Relaxed crystal structures

Zr3SnN (Cmcm), relaxed in r2SCAN:
{"group": "Cmcm", "cell": {"a": 3.47, "b": 11.775, "c": 8.99}, "sites": [["Zr", "4c", 0, 0.0429, 0.25], ["Zr", "8f", 0, 0.3779, 0.0411], ["Sn", "4c", 0, 0.7477, 0.25], ["N", "4a", 0, 0, 0]]}

Y2Zr6N9 (P-31m), relaxed in r2SCAN:
{"group": "P-31m", "cell": {"a": 5.653, "c": 8.177}, "sites": [["Y", "2c", "1/3", "2/3", 0], ["Zr", "6k", 0.6731, 0, 0.3338], ["N", "6k", 0.3484, 0, 0.1909], ["N", "1b", 0, 0, 0.5], ["N", "2d", "1/3", "2/3", 0.5]]}

Mg2Zr6N9 (C2/m), relaxed in r2SCAN:
{"group": "C2/m", "cell": {"a": 5.486, "b": 9.787, "c": 7.835, "beta": 91.76}, "sites": [["Mg", "4i", 0.6713, 0, 0.3333], ["Zr", "4g", 0, 0.3397, 0], ["Zr", "8j", 0.6647, 0.3383, 0.3282], ["N", "4i", 0.3538, 0, 0.1749], ["N", "8j", 0.8258, 0.1844, 0.1726], ["N", "2c", 0, 0, 0.5], ["N", "4h", 0, 0.3255, 0.5]]}

Y2Zr7N10 (P-1), relaxed in r2SCAN:
{"group": "P-1", "cell": {"a": 5.672, "b": 6.552, "c": 7.331, "alpha": 76.76, "beta": 82.2, "gamma": 106.6}, "sites": [["Y", "2i", 0.1971, 0.3923, 0.6094], ["Zr", "2i", 0.7976, 0.0991, 0.3879], ["Zr", "2i", 0.5993, 0.1929, 0.8102], ["Zr", "2i", 0.384, 0.2935, 0.1943], ["Zr", "1c", 0, 0.5, 0], ["N", "2i", 0.8834, 0.0448, 0.6829], ["N", "2i", 0.6843, 0.1556, 0.1023], ["N", "2i", 0.5009, 0.2363, 0.5013], ["N", "2i", 0.3217, 0.3675, 0.9033], ["N", "2i", 0.1042, 0.4486, 0.2914]]}

Mg2Zr5N8 (F222), relaxed in r2SCAN:
{"group": "F222", "cell": {"a": 6.39, "b": 9.22, "c": 12.683}, "sites": [["Mg", "8g", 0, 0, 0.3757], ["Zr", "4c", 0.25, 0.25, 0.25], ["Zr", "8g", 0, 0, 0.1341], ["Zr", "8h", 0.25, 0.25, 0.5104], ["N", "8e", 0.2471, 0, 0], ["N", "8i", 0.25, 0.0184, 0.25], ["N", "16k", 0.0167, 0.2391, 0.1171]]}

Mg2Zr6N9 (C2), relaxed in r2SCAN:
{"group": "C2", "cell": {"a": 5.577, "b": 9.571, "c": 7.86, "beta": 89.54}, "sites": [["Mg", "4c", 0.6641, 0.333, 0.3333], ["Zr", "2a", 0, 0.3326, 0], ["Zr", "2a", 0, 0.6711, 0], ["Zr", "4c", 0.6727, -0.0022, 0.329], ["Zr", "4c", 0.6634, 0.6615, 0.3285], ["N", "4c", 0.3622, 0.0052, 0.1726], ["N", "4c", 0.825, 0.1762, 0.1752], ["N", "4c", 0.8126, 0.8218, 0.1716], ["N", "2b", 0, -0.0018, 0.5], ["N", "2b", 0, 0.33, 0.5], ["N", "2b", 0, 0.6573, 0.5]]}

Mg2Zr6N9 (Cmcm), relaxed in r2SCAN:
{"group": "Cmcm", "cell": {"a": 3.165, "b": 10.562, "c": 24.09}, "sites": [["Mg", "8f", 0, 0.275, 0.0549], ["Zr", "4a", 0, 0, 0], ["Zr", "8f", 0, 0.5509, 0.115], ["Zr", "8f", 0, 0.8121, 0.1746], ["Zr", "4c", 0, 0.0637, 0.25], ["N", "8f", 0, 0.6314, 0.0283], ["N", "8f", 0, 0.915, 0.0855], ["N", "8f", 0, 0.1846, 0.1406], ["N", "8f", 0, 0.4552, 0.1946], ["N", "4c", 0, 0.7096, 0.25]]}

Mg2Zr6N9 (Cmc21), relaxed in r2SCAN:
{"group": "Cmc2_1", "cell": {"a": 3.159, "b": 10.575, "c": 24.172}, "sites": [["Mg", "4a", 0, 0.2737, 0.055], ["Mg", "4a", 0, 0.4546, 0.88], ["Zr", "4a", 0, -0.0028, -0.0032], ["Zr", "4a", 0, 0.5477, 0.1129], ["Zr", "4a", 0, 0.8085, 0.1733], ["Zr", "4a", 0, 0.7298, 0.9394], ["Zr", "4a", 0, 0.1879, 0.8222], ["Zr", "4a", 0, 0.0598, 0.2479], ["N", "4a", 0, 0.6319, 0.0253], ["N", "4a", 0, 0.9138, 0.0827], ["N", "4a", 0, 0.1823, 0.1376], ["N", "4a", 0, 0.4526, 0.1917], ["N", "4a", 0, 0.3616, 0.9705], ["N", "4a", 0, 0.0923, 0.9156], ["N", "4a", 0, 0.8106, 0.8587], ["N", "4a", 0, 0.5486, 0.8024], ["N", "4a", 0, 0.7062, 0.2477]]}
